Relaxed structures from a DFT study of an adatom of N on free-standing monolayer 2H-MoSe2

They can include metastable forms and reference structures, such as a clean host or a free molecule. Learned potentials proposed many of the starting structures, and made any amorphous part.

A slab (Mo36NSe72, charge +1), relaxed in HSE06:
109
Lattice="19.6876 0 0 -9.8438 17.05 0 0 0 19" pbc="T T F"
Se 3.276 1.909 7.643
Se 6.565 1.909 7.612
Se 9.843 1.912 7.617
Se 4.923 4.759 7.632
Se 8.204 4.766 7.626
Se 11.482 4.765 7.64
Se -3.271 13.246 7.646
Se 0.017 13.251 7.647
Se -4.891 16.088 7.626
Se -1.63 16.095 7.611
Se 1.631 16.1 7.64
Se -0.013 1.853 7.734
Se 13.12 1.915 7.66
Se 16.388 1.898 7.723
Se -1.642 4.691 7.713
Se 1.634 4.729 7.668
Se 14.763 4.752 7.671
Se -3.276 7.566 7.672
Se 0.003 7.562 7.669
Se 3.289 7.589 7.659
Se 6.572 7.612 7.66
Se 9.842 7.615 7.666
Se 13.121 7.6 7.666
Se -4.921 10.415 7.673
Se -1.631 10.407 7.658
Se 1.658 10.419 7.668
Se 4.949 10.451 7.701
Se 8.215 10.466 7.725
Se 11.468 10.453 7.709
Se -6.552 13.242 7.689
Se 3.311 13.266 7.704
Se -8.165 16.077 7.721
Se 4.889 16.096 7.719
Se 6.621 13.329 7.827
Se 9.809 13.325 7.847
Se 8.154 16.137 7.924
Mo 3.364 0.013 9.297
Mo 6.589 0.006 9.263
Mo 9.828 0.011 9.27
Mo 13.063 0.02 9.318
Mo 1.652 2.843 9.33
Mo 4.934 2.858 9.274
Mo 8.201 2.859 9.264
Mo 11.464 2.865 9.286
Mo 14.737 2.875 9.337
Mo 0.007 5.674 9.33
Mo 3.288 5.687 9.301
Mo 6.566 5.698 9.288
Mo 9.838 5.702 9.292
Mo 13.114 5.702 9.309
Mo 16.402 5.682 9.334
Mo -4.915 8.523 9.321
Mo -1.634 8.518 9.316
Mo 1.645 8.521 9.314
Mo 4.926 8.531 9.321
Mo 8.205 8.54 9.334
Mo 11.486 8.537 9.329
Mo -6.543 11.362 9.347
Mo -3.266 11.361 9.309
Mo 0.006 11.363 9.307
Mo 3.281 11.366 9.342
Mo -4.893 14.204 9.308
Mo -1.629 14.21 9.283
Mo 1.633 14.213 9.314
Mo 16.244 0.065 9.436
Mo 18.032 2.813 9.394
Mo 6.566 11.366 9.396
Mo 9.853 11.367 9.409
Mo -8.122 14.193 9.397
Mo 4.897 14.211 9.405
Mo -9.73 17.019 9.437
Mo 8.195 14.244 9.602
Se 3.331 1.913 10.95
Se 6.577 1.905 10.915
Se 9.82 1.909 10.922
Se 4.937 4.739 10.938
Se 8.2 4.739 10.931
Se 11.464 4.75 10.946
N 9.176 15.926 10.891
Se -4.845 16.115 10.943
Se -1.637 16.113 10.926
Se 0.04 1.901 11.023
Se 13.065 1.931 10.962
Se 16.336 1.981 11.049
Se 1.663 4.744 10.972
Se -1.637 4.75 10.997
Se 14.737 4.772 10.98
Se -3.273 7.581 10.975
Se 0.007 7.577 10.97
Se 3.284 7.57 10.962
Se 6.561 7.567 10.964
Se 9.845 7.571 10.969
Se 13.127 7.582 10.972
Se -4.889 10.409 10.977
Se -1.629 10.416 10.962
Se 1.629 10.409 10.972
Se 4.898 10.392 11.004
Se 8.206 10.388 11.034
Se 11.52 10.398 11.013
Se -6.475 13.239 11.013
Se 3.227 13.247 11.006
Se -3.248 13.262 10.951
Se -0.011 13.262 10.952
Se -7.975 16.098 11.012
Se 1.572 16.118 10.952
Se 4.717 16.118 11.046
Se 6.488 13.176 11.111
Se 9.931 13.216 11.101
Se 7.515 16.047 11.389

A slab (Mo36NSe72, net moment 1 μB), relaxed in HSE06:
109
Lattice="19.6876 0 0 -9.8438 17.05 0 0 0 19" pbc="T T F"
Se 3.298 1.889 7.024
Se 6.567 1.893 7.039
Se 9.844 1.893 7.039
Se 13.12 1.893 7.037
Se 16.389 1.888 7.021
Se 4.923 4.735 7.04
Se 8.204 4.735 7.037
Se 11.484 4.735 7.036
Se 14.765 4.735 7.038
Se -1.644 4.753 7.025
Se 1.645 4.751 7.028
Se -3.282 7.583 7.036
Se 0.001 7.578 7.041
Se 3.283 7.583 7.037
Se 6.563 7.578 7.037
Se 9.844 7.577 7.037
Se 13.125 7.578 7.036
Se -4.921 10.421 7.039
Se -1.64 10.421 7.04
Se 1.641 10.42 7.04
Se 4.922 10.42 7.039
Se 8.203 10.419 7.038
Se 11.485 10.419 7.038
Se -6.56 13.258 7.039
Se -3.28 13.261 7.04
Se 0 13.261 7.041
Se 3.281 13.261 7.04
Se 6.56 13.258 7.039
Se 9.844 13.261 7.042
Se -8.199 16.094 7.034
Se -4.923 16.102 7.044
Se -1.64 16.102 7.04
Se 1.64 16.102 7.04
Se 4.923 16.102 7.043
Se 8.199 16.094 7.034
Se 0.001 1.889 7.07
Mo 3.276 0.005 8.69
Mo 6.565 0.001 8.69
Mo 9.844 -0.001 8.69
Mo 13.123 0.001 8.689
Mo 16.412 0.004 8.688
Mo 4.924 2.835 8.689
Mo 8.204 2.842 8.689
Mo 11.484 2.842 8.688
Mo 14.764 2.835 8.686
Mo 1.688 2.856 8.675
Mo 17.999 2.858 8.67
Mo -3.28 5.689 8.684
Mo 0 5.679 8.687
Mo 3.281 5.69 8.686
Mo 6.565 5.683 8.687
Mo 9.844 5.682 8.687
Mo 13.123 5.683 8.686
Mo -4.923 8.525 8.687
Mo -1.642 8.526 8.689
Mo 1.643 8.526 8.689
Mo 4.923 8.525 8.688
Mo 8.203 8.525 8.687
Mo 11.485 8.525 8.687
Mo -6.563 11.366 8.689
Mo -3.28 11.367 8.69
Mo 0 11.366 8.691
Mo 3.281 11.367 8.69
Mo 6.563 11.366 8.689
Mo 9.844 11.364 8.688
Mo -8.196 14.207 8.69
Mo -4.922 14.205 8.691
Mo -1.641 14.208 8.691
Mo 1.641 14.208 8.691
Mo 4.922 14.205 8.691
Mo 8.196 14.207 8.69
Mo 9.845 17.008 8.694
Se -0.003 1.907 10.264
Se 3.287 1.895 10.347
Se 6.565 1.894 10.34
Se 9.844 1.895 10.339
Se 13.123 1.895 10.339
Se 16.402 1.897 10.344
Se -1.65 4.74 10.338
Se 1.65 4.742 10.339
Se 4.923 4.737 10.335
Se 8.204 4.737 10.338
Se 11.485 4.736 10.338
Se 14.765 4.736 10.333
Se -3.283 7.579 10.338
Se 0 7.575 10.336
Se 3.284 7.58 10.34
Se 6.564 7.577 10.338
Se 9.844 7.577 10.337
Se 13.125 7.577 10.337
Se -4.922 10.418 10.339
Se -1.64 10.419 10.341
Se 1.641 10.419 10.341
Se 4.923 10.419 10.339
Se 8.204 10.418 10.339
Se 11.484 10.418 10.339
Se -6.56 13.257 10.342
Se -3.281 13.261 10.341
Se 0 13.261 10.341
Se 3.281 13.261 10.341
Se 6.56 13.257 10.342
Se 9.844 13.259 10.338
Se -8.194 16.091 10.349
Se -4.924 16.104 10.338
Se -1.64 16.103 10.341
Se 1.641 16.103 10.341
Se 4.924 16.105 10.337
Se 8.195 16.09 10.348
N -0.001 1.771 11.979

A slab (Mo36NSe72, charge -1), relaxed in r2SCAN+rVV10:
109
Lattice="19.822 0 0 -9.911 17.1663 0 0 0 19" pbc="T T F"
Se 0.001 1.907 7.04
Se 3.325 1.894 7.013
Se 6.613 1.902 7.041
Se 9.911 1.903 7.047
Se 13.21 1.902 7.041
Se 16.498 1.894 7.012
Se -1.651 4.793 7.012
Se 1.652 4.792 7.012
Se 4.952 4.765 7.039
Se 8.259 4.765 7.042
Se 11.564 4.765 7.042
Se 14.871 4.766 7.039
Se -3.302 7.636 7.04
Se 0 7.635 7.043
Se 3.302 7.636 7.04
Se 6.605 7.63 7.041
Se 9.912 7.629 7.043
Se 13.218 7.63 7.042
Se -4.952 10.492 7.046
Se -1.65 10.494 7.047
Se 1.65 10.494 7.047
Se 4.952 10.492 7.045
Se 8.258 10.492 7.041
Se 11.565 10.492 7.042
Se -6.6 13.349 7.041
Se 6.601 13.349 7.04
Se -3.299 13.351 7.048
Se 3.3 13.351 7.047
Se 9.912 13.356 7.038
Se -8.237 16.201 7.013
Se -4.95 16.209 7.044
Se -1.649 16.209 7.048
Se 1.65 16.209 7.047
Se 4.951 16.21 7.043
Se 8.238 16.201 7.012
Se 0 13.351 7.05
Mo 3.301 0.001 8.689
Mo 16.522 0.001 8.688
Mo 1.688 2.881 8.653
Mo 4.954 2.851 8.69
Mo 8.259 2.859 8.701
Mo 11.564 2.859 8.7
Mo 14.869 2.851 8.689
Mo 18.135 2.881 8.653
Mo -3.294 5.725 8.689
Mo 0 5.718 8.688
Mo 3.295 5.725 8.689
Mo 6.606 5.721 8.695
Mo 9.911 5.72 8.698
Mo 13.217 5.721 8.695
Mo -4.953 8.583 8.7
Mo -1.652 8.586 8.701
Mo 1.653 8.586 8.7
Mo 4.954 8.583 8.699
Mo 8.258 8.584 8.697
Mo 11.565 8.584 8.698
Mo -6.606 11.445 8.7
Mo -3.301 11.445 8.705
Mo 0 11.445 8.706
Mo 3.302 11.445 8.704
Mo 6.606 11.445 8.699
Mo 9.911 11.446 8.695
Mo -8.251 14.311 8.689
Mo -4.952 14.303 8.702
Mo -1.651 14.305 8.707
Mo 1.652 14.305 8.706
Mo 4.953 14.303 8.7
Mo 8.252 14.311 8.689
Mo 9.911 17.125 8.653
Mo -3.3 17.164 8.702
Mo 0 17.163 8.706
Mo 3.301 17.164 8.701
Se 0 1.907 10.334
Se 3.288 1.912 10.347
Se 16.535 1.912 10.346
Se -1.648 4.751 10.346
Se 1.649 4.751 10.346
Se 4.947 4.763 10.345
Se 14.876 4.763 10.345
Se 9.911 13.362 10.344
Se -8.272 16.224 10.346
Se 8.272 16.223 10.346
Se 6.602 1.907 10.356
Se 9.911 1.908 10.359
Se 13.221 1.907 10.355
Se 8.256 4.768 10.354
Se 11.566 4.768 10.354
Se -3.3 7.624 10.355
Se 0.001 7.619 10.352
Se 3.301 7.624 10.355
Se 6.606 7.627 10.353
Se 9.911 7.629 10.353
Se 13.217 7.626 10.354
Se -4.956 10.49 10.358
Se -1.651 10.488 10.362
Se 1.652 10.489 10.362
Se 4.956 10.49 10.357
Se 8.261 10.493 10.353
Se 11.562 10.493 10.354
Se -6.61 13.356 10.355
Se -3.304 13.352 10.363
Se 0.001 13.351 10.364
Se 3.305 13.352 10.362
Se 6.611 13.356 10.354
Se -4.964 16.217 10.353
Se -1.653 16.213 10.363
Se 1.654 16.213 10.363
Se 4.965 16.217 10.352
N 0 1.907 11.988

A slab (Mo36NSe72, charge -1), relaxed in r2SCAN+rVV10:
109
Lattice="19.822 0 0 -9.911 17.1663 0 0 0 19" pbc="T T F"
Se 3.301 1.905 7.608
Se 6.62 1.907 7.579
Se 9.93 1.911 7.591
Se 13.243 1.91 7.64
Se 1.645 4.787 7.604
Se 4.962 4.778 7.579
Se 8.277 4.778 7.589
Se 11.583 4.773 7.617
Se -3.31 7.615 7.637
Se -0.017 7.621 7.613
Se 3.298 7.637 7.585
Se 6.621 7.643 7.591
Se 9.926 7.644 7.617
Se 13.219 7.632 7.638
Se -4.97 10.491 7.637
Se -1.668 10.481 7.612
Se 1.638 10.486 7.592
Se 4.949 10.49 7.594
Se 8.277 10.513 7.64
Se -3.318 13.34 7.613
Se -0.011 13.341 7.592
Se 3.302 13.35 7.617
Se 6.594 13.35 7.646
Se -4.942 16.196 7.604
Se -1.648 16.203 7.585
Se 1.648 16.206 7.594
Se 4.948 16.201 7.646
Se -0.004 1.89 7.717
Se 16.535 1.874 7.711
Se -1.657 4.736 7.672
Se 14.882 4.756 7.655
Se 11.56 10.509 7.655
Se -6.638 13.362 7.672
Se 9.892 13.382 7.712
Se -8.275 16.216 7.717
Se 8.303 16.237 7.93
Mo 6.627 -0.001 9.243
Mo 4.977 2.873 9.236
Mo 8.27 2.863 9.238
Mo 3.313 5.739 9.243
Mo 6.615 5.729 9.238
Mo 4.951 8.579 9.244
Mo -0.005 17.163 9.244
Mo 1.681 2.922 9.283
Mo 11.565 2.862 9.269
Mo 14.875 2.863 9.327
Mo -3.303 5.726 9.313
Mo 0.007 5.734 9.287
Mo 9.918 5.726 9.262
Mo 13.22 5.722 9.293
Mo -4.952 8.584 9.295
Mo -1.655 8.583 9.278
Mo 1.646 8.584 9.252
Mo 8.262 8.583 9.269
Mo 11.566 8.587 9.293
Mo -6.603 11.442 9.313
Mo -3.304 11.441 9.278
Mo -0.009 11.438 9.256
Mo 3.285 11.427 9.255
Mo 6.577 11.421 9.276
Mo 9.917 11.45 9.327
Mo -4.941 14.305 9.287
Mo -1.653 14.299 9.252
Mo 1.629 14.297 9.255
Mo 4.929 14.289 9.304
Mo -6.539 17.16 9.283
Mo 3.269 17.151 9.276
Mo -1.646 2.866 9.379
Mo 8.185 14.209 9.394
Mo -8.251 14.307 9.379
Mo 6.487 17.15 9.394
Mo 0.137 0.078 9.505
Se 3.353 1.935 10.914
Se 6.623 1.915 10.893
Se 9.902 1.904 10.905
Se 13.189 1.9 10.943
Se 1.686 4.816 10.936
Se 4.97 4.777 10.893
Se 8.258 4.767 10.9
Se 11.554 4.765 10.93
Se 0.009 7.644 10.931
Se 3.306 7.634 10.904
Se 6.601 7.623 10.905
Se 9.904 7.622 10.93
Se 13.215 7.629 10.949
Se -1.647 10.493 10.929
Se 1.639 10.482 10.913
Se 4.924 10.459 10.918
Se 8.24 10.471 10.943
Se -0.013 13.343 10.913
Se 3.257 13.324 10.923
Se -3.286 13.35 10.931
Se -4.896 16.217 10.936
Se -1.646 16.212 10.904
Se 1.609 16.2 10.918
Se 16.509 1.907 11.023
Se 0.09 2.044 11.019
Se -1.639 4.808 10.983
Se 14.861 4.777 10.969
Se -3.298 7.642 10.954
Se -4.941 10.488 10.954
Se 11.568 10.48 10.969
Se 6.512 13.248 10.996
Se -6.566 13.341 10.983
Se 9.907 13.343 11.023
Se -8.095 16.221 11.019
Se 4.819 16.181 10.996
Se 7.8 15.947 11.294
N 9.311 16.82 11.421

A slab (Mo36NSe72, charge -1, net moment 2 μB), relaxed in r2SCAN+rVV10:
109
Lattice="19.822 0 0 -9.911 17.1663 0 0 0 19" pbc="T T F"
Se 6.63 1.926 7.624
Se 9.938 1.925 7.632
Se 4.968 4.794 7.64
Se 8.283 4.799 7.641
Se 3.291 7.627 7.648
Se 1.63 10.469 7.648
Se -0.011 13.328 7.633
Se -4.912 16.2 7.645
Se -1.63 16.204 7.618
Se 1.655 16.204 7.635
Se 3.312 1.934 7.675
Se 13.249 1.914 7.691
Se 1.643 4.774 7.681
Se 11.585 4.79 7.669
Se 14.883 4.759 7.713
Se -3.312 7.606 7.697
Se -0.02 7.603 7.678
Se 13.212 7.646 7.698
Se 6.624 7.659 7.657
Se 9.924 7.669 7.684
Se -4.975 10.489 7.696
Se -1.67 10.465 7.664
Se 4.936 10.478 7.663
Se 8.271 10.541 7.725
Se 11.54 10.542 7.73
Se -3.307 13.332 7.654
Se 3.285 13.334 7.672
Se 6.551 13.326 7.705
Se -6.614 13.358 7.715
Se 4.956 16.19 7.719
Se 0.007 1.885 7.781
Se 16.545 1.865 7.778
Se -1.654 4.711 7.755
Se 9.87 13.451 7.849
Se -8.219 16.236 7.781
Se 8.329 16.216 8.065
Mo 3.427 0.023 9.336
Mo 6.656 0.009 9.278
Mo 9.916 0.003 9.28
Mo 4.994 2.89 9.294
Mo 8.28 2.877 9.283
Mo 11.569 2.872 9.315
Mo 3.315 5.736 9.311
Mo 6.623 5.742 9.298
Mo 9.923 5.741 9.318
Mo 13.218 5.731 9.349
Mo -1.658 8.573 9.338
Mo 1.638 8.572 9.315
Mo 4.939 8.57 9.31
Mo 8.258 8.601 9.341
Mo -3.299 11.437 9.328
Mo -0.014 11.43 9.306
Mo 3.266 11.415 9.317
Mo -4.917 14.3 9.332
Mo -1.645 14.297 9.29
Mo 1.616 14.292 9.301
Mo 3.264 17.151 9.328
Mo 1.678 2.911 9.369
Mo 14.874 2.865 9.383
Mo 0.009 5.723 9.36
Mo 16.516 5.719 9.377
Mo -4.952 8.582 9.353
Mo 11.565 8.607 9.359
Mo 6.543 11.414 9.362
Mo -6.598 11.455 9.375
Mo 9.908 11.475 9.415
Mo -8.154 14.349 9.443
Mo 4.896 14.261 9.375
Mo -1.635 2.835 9.455
Mo 8.039 14.167 9.513
Mo 6.478 17.154 9.467
Mo 0.229 0.103 9.578
Se 6.645 1.92 10.937
Se 9.909 1.909 10.946
Se -1.629 16.214 10.94
Se 13.183 1.904 10.991
Se 3.385 1.952 10.98
Se -1.643 4.794 11.047
Se 1.694 4.816 11.009
Se 4.985 4.786 10.956
Se 8.267 4.774 10.953
Se 11.554 4.772 10.983
Se 14.853 4.779 11.028
Se -3.301 7.638 11.015
Se 0.001 7.638 10.997
Se 3.297 7.627 10.972
Se 6.6 7.629 10.971
Se 9.906 7.635 10.993
Se 13.213 7.638 11.009
Se 4.891 10.436 10.989
Se -4.935 10.489 11.007
Se -1.65 10.488 10.982
Se 1.621 10.472 10.973
Se 8.234 10.486 11.023
Se 11.569 10.503 11.04
Se -3.267 13.35 10.975
Se -0.021 13.34 10.959
Se 3.215 13.312 10.986
Se -4.842 16.223 10.974
Se 1.6 16.2 10.961
Se 16.491 1.909 11.091
Se 0.1 2.045 11.135
Se 6.414 13.195 11.124
Se -6.521 13.343 11.054
Se 9.921 13.407 11.081
Se -7.966 16.246 11.087
Se 4.786 16.174 11.053
N 9.37 16.497 11.292
Se 7.7 15.954 11.382

A slab (Mo36NSe72, charge -1), relaxed in HSE06:
109
Lattice="19.6876 0 0 -9.8438 17.05 0 0 0 19" pbc="T T F"
Se 0 1.894 7.048
Se 3.303 1.882 7.027
Se 16.385 1.881 7.026
Se -1.64 4.761 7.026
Se 1.64 4.761 7.027
Se -8.181 16.09 7.027
Se 8.181 16.09 7.027
Se 6.568 1.89 7.057
Se 9.844 1.891 7.064
Se 13.119 1.889 7.056
Se 4.919 4.735 7.055
Se 8.203 4.734 7.06
Se 11.484 4.734 7.06
Se 14.768 4.734 7.054
Se -3.28 7.586 7.057
Se 0 7.585 7.059
Se 3.28 7.585 7.057
Se 6.561 7.579 7.061
Se 9.844 7.578 7.062
Se 13.127 7.579 7.06
Se -4.919 10.421 7.064
Se -1.639 10.423 7.065
Se 1.64 10.423 7.065
Se 4.919 10.421 7.065
Se 8.201 10.42 7.061
Se 11.486 10.42 7.061
Se -6.556 13.258 7.057
Se -3.277 13.26 7.064
Se 0 13.261 7.068
Se 3.277 13.26 7.065
Se 6.555 13.258 7.058
Se 9.844 13.264 7.055
Se -4.916 16.099 7.059
Se -1.638 16.099 7.064
Se 1.638 16.099 7.064
Se 4.916 16.099 7.059
Mo 3.279 0.001 8.695
Mo 6.566 -0.001 8.71
Mo 13.122 -0.001 8.71
Mo 16.409 0.001 8.695
Mo 4.92 2.833 8.697
Mo 8.203 2.84 8.71
Mo 11.485 2.84 8.71
Mo 14.767 2.832 8.696
Mo 1.672 2.86 8.66
Mo 18.015 2.86 8.659
Mo -3.273 5.687 8.696
Mo 0 5.681 8.694
Mo 3.273 5.686 8.698
Mo 6.561 5.682 8.706
Mo 9.844 5.682 8.71
Mo 13.127 5.682 8.706
Mo -4.92 8.525 8.71
Mo -1.641 8.528 8.71
Mo 1.641 8.528 8.71
Mo 4.92 8.525 8.711
Mo 8.202 8.526 8.71
Mo 11.486 8.525 8.71
Mo -6.561 11.368 8.71
Mo -3.279 11.368 8.715
Mo 0 11.367 8.717
Mo 3.279 11.368 8.716
Mo 6.561 11.368 8.711
Mo 9.844 11.368 8.706
Mo -8.196 14.214 8.697
Mo -4.919 14.206 8.71
Mo -1.64 14.208 8.717
Mo 1.64 14.208 8.717
Mo 4.919 14.206 8.711
Mo 8.196 14.214 8.698
Mo 0 17.047 8.715
Mo 9.844 17.013 8.66
Se 0 1.894 10.331
Se 3.264 1.9 10.346
Se 16.423 1.9 10.344
Se -1.637 4.718 10.345
Se 1.636 4.718 10.345
Se 4.912 4.73 10.347
Se 14.776 4.73 10.346
Se 9.844 13.273 10.347
Se -8.217 16.114 10.345
Se 8.217 16.115 10.346
Se 6.555 1.895 10.357
Se 9.844 1.895 10.361
Se 13.132 1.895 10.357
Se 8.2 4.735 10.358
Se 11.488 4.735 10.358
Se -3.278 7.571 10.357
Se 0 7.567 10.353
Se 3.278 7.571 10.357
Se 6.56 7.575 10.358
Se 9.844 7.577 10.359
Se 13.128 7.574 10.358
Se -4.922 10.419 10.361
Se -1.64 10.417 10.365
Se 1.64 10.417 10.365
Se 4.923 10.419 10.362
Se 8.205 10.423 10.359
Se 11.483 10.423 10.358
Se -6.566 13.267 10.357
Se -3.283 13.262 10.365
Se 0 13.261 10.367
Se 3.283 13.263 10.366
Se 6.566 13.267 10.358
Se -4.931 16.108 10.353
Se -1.643 16.104 10.365
Se 1.643 16.104 10.365
Se 4.932 16.108 10.353
N 0.002 1.893 11.974

A slab (Mo36NSe72, charge -1), relaxed in HSE06:
109
Lattice="19.6876 0 0 -9.8438 17.05 0 0 0 19" pbc="T T F"
Se 3.28 1.894 7.613
Se 6.576 1.895 7.587
Se 9.864 1.899 7.598
Se 13.154 1.899 7.646
Se 4.929 4.747 7.587
Se 8.222 4.747 7.596
Se 11.506 4.743 7.624
Se 1.635 4.757 7.61
Se -3.286 7.565 7.646
Se -0.015 7.571 7.621
Se 3.277 7.587 7.592
Se 6.577 7.592 7.598
Se 9.86 7.593 7.624
Se 13.131 7.581 7.646
Se -4.935 10.421 7.645
Se -1.655 10.411 7.62
Se 1.628 10.416 7.6
Se 4.916 10.42 7.601
Se 8.222 10.442 7.646
Se -3.295 13.251 7.621
Se -0.009 13.251 7.6
Se 3.281 13.261 7.623
Se 6.551 13.261 7.65
Se -4.906 16.087 7.609
Se -1.635 16.094 7.592
Se 1.638 16.097 7.601
Se 4.916 16.092 7.65
Se -0.003 1.878 7.72
Se 16.424 1.864 7.716
Se -1.645 4.703 7.679
Se 14.782 4.726 7.661
Se 11.484 10.439 7.661
Se -6.593 13.273 7.679
Se 9.827 13.291 7.716
Se -8.218 16.108 7.72
Se 8.249 16.129 7.92
Mo 6.584 0 9.243
Mo 8.215 2.845 9.238
Mo 4.945 2.855 9.235
Mo 3.292 5.701 9.243
Mo 6.572 5.691 9.238
Mo 4.919 8.523 9.244
Mo -0.003 17.048 9.244
Mo 11.487 2.844 9.268
Mo 14.774 2.846 9.325
Mo 1.67 2.904 9.28
Mo -3.28 5.688 9.313
Mo 0.009 5.696 9.286
Mo 9.852 5.688 9.261
Mo 13.131 5.684 9.293
Mo -4.918 8.527 9.295
Mo -1.642 8.526 9.279
Mo 1.637 8.527 9.253
Mo 8.207 8.526 9.268
Mo 11.488 8.529 9.293
Mo 6.534 11.345 9.275
Mo -6.558 11.365 9.313
Mo -3.281 11.365 9.279
Mo -0.007 11.362 9.257
Mo 3.265 11.352 9.254
Mo 9.852 11.372 9.325
Mo -4.907 14.209 9.286
Mo -1.641 14.203 9.253
Mo 1.62 14.201 9.254
Mo 4.898 14.194 9.301
Mo -6.493 17.044 9.28
Mo 3.249 17.035 9.275
Mo -1.633 2.846 9.376
Mo 8.135 14.117 9.388
Mo -8.196 14.212 9.376
Mo 6.449 17.036 9.388
Mo 0.135 0.077 9.498
Se 3.33 1.923 10.904
Se 6.578 1.903 10.885
Se 9.836 1.892 10.897
Se 13.101 1.887 10.933
Se 4.937 4.745 10.885
Se 8.202 4.735 10.892
Se 11.476 4.734 10.923
Se 1.676 4.783 10.928
Se -3.274 7.591 10.947
Se 0.01 7.593 10.924
Se 3.286 7.583 10.897
Se 6.557 7.572 10.898
Se 9.838 7.571 10.923
Se 13.126 7.578 10.942
Se -4.907 10.419 10.947
Se -1.634 10.423 10.922
Se 1.63 10.413 10.906
Se 4.892 10.391 10.91
Se 8.185 10.402 10.934
Se 3.239 13.236 10.915
Se -3.263 13.262 10.923
Se -0.011 13.255 10.906
Se -4.863 16.109 10.927
Se -1.633 16.104 10.897
Se 1.601 16.091 10.91
Se 16.396 1.895 11.012
Se 0.093 2.024 11.007
Se 14.761 4.746 10.962
Se -1.626 4.774 10.975
Se 11.491 10.41 10.962
Se 6.473 13.163 10.985
Se -6.522 13.254 10.974
Se 9.839 13.252 11.012
Se -8.043 16.118 11.006
Se 4.792 16.074 10.985
Se 7.755 15.844 11.272
N 9.257 16.711 11.413

A slab (Mo36NSe72, charge -1, net moment 2 μB), relaxed in HSE06:
109
Lattice="19.6876 0 0 -9.8438 17.05 0 0 0 19" pbc="T T F"
Se 6.588 1.912 7.637
Se 9.873 1.911 7.645
Se -0.01 13.237 7.645
Se -1.616 16.094 7.63
Se 1.645 16.094 7.648
Se 3.292 1.921 7.686
Se 13.161 1.901 7.705
Se 1.633 4.743 7.69
Se 14.783 4.727 7.724
Se 4.937 4.762 7.65
Se 8.229 4.767 7.652
Se 11.508 4.758 7.681
Se -3.288 7.553 7.709
Se -0.02 7.55 7.688
Se 3.269 7.575 7.658
Se 6.58 7.607 7.667
Se 9.858 7.618 7.695
Se 13.124 7.595 7.71
Se -4.94 10.417 7.708
Se -1.658 10.393 7.675
Se 1.619 10.397 7.659
Se 4.901 10.404 7.674
Se 8.217 10.471 7.736
Se 11.463 10.473 7.741
Se -3.281 13.241 7.665
Se 3.261 13.243 7.684
Se 6.499 13.231 7.711
Se -6.562 13.266 7.72
Se -4.874 16.089 7.656
Se 4.924 16.081 7.733
Se 0.008 1.872 7.792
Se 16.433 1.851 7.792
Se -1.642 4.676 7.767
Se -8.162 16.131 7.795
Se 9.801 13.365 7.865
Se 8.275 16.107 8.073
Mo 3.409 0.024 9.34
Mo 6.615 0.007 9.284
Mo 9.85 0.002 9.286
Mo 4.962 2.872 9.298
Mo 8.227 2.858 9.288
Mo 11.491 2.853 9.32
Mo 3.294 5.697 9.314
Mo 6.58 5.703 9.302
Mo 9.857 5.702 9.322
Mo -1.645 8.514 9.342
Mo 1.627 8.513 9.319
Mo 4.906 8.509 9.313
Mo 8.203 8.543 9.344
Mo 3.243 11.336 9.321
Mo -3.275 11.359 9.332
Mo -0.014 11.351 9.31
Mo -4.878 14.202 9.336
Mo -1.631 14.2 9.295
Mo 1.605 14.195 9.306
Mo 3.242 17.033 9.334
Mo 14.775 2.848 9.389
Mo 1.67 2.894 9.371
Mo 0.01 5.684 9.364
Mo 13.13 5.692 9.354
Mo 16.405 5.68 9.382
Mo -4.917 8.523 9.358
Mo 11.488 8.55 9.363
Mo 6.497 11.332 9.365
Mo -6.552 11.378 9.379
Mo 9.842 11.397 9.419
Mo -8.085 14.249 9.444
Mo 4.859 14.163 9.38
Mo -1.624 2.814 9.46
Mo 7.971 14.068 9.518
Mo 6.436 17.039 9.473
Mo 0.227 0.104 9.584
Se 6.601 1.907 10.934
Se 9.843 1.896 10.944
Se -1.615 16.104 10.938
Se 3.365 1.939 10.975
Se 13.094 1.89 10.989
Se 8.212 4.742 10.95
Se 11.476 4.74 10.981
Se 14.752 4.749 11.026
Se -1.63 4.761 11.044
Se 1.685 4.785 11.005
Se 4.953 4.754 10.952
Se -3.277 7.586 11.012
Se 0.003 7.585 10.994
Se 3.276 7.574 10.967
Se 6.557 7.577 10.968
Se 9.84 7.584 10.989
Se 13.124 7.587 11.006
Se -4.9 10.418 11.004
Se -1.638 10.415 10.979
Se 1.61 10.4 10.97
Se 4.857 10.362 10.985
Se 8.178 10.416 11.018
Se 11.492 10.434 11.037
Se -0.02 13.248 10.957
Se 3.191 13.22 10.983
Se -3.242 13.259 10.973
Se -4.806 16.113 10.972
Se 1.59 16.09 10.96
Se 16.377 1.898 11.09
Se 0.107 2.034 11.13
Se 6.361 13.1 11.124
Se -6.469 13.252 11.055
Se 9.856 13.32 11.074
Se -7.912 16.14 11.08
Se 4.754 16.065 11.051
N 9.316 16.392 11.297
Se 7.65 15.842 11.37
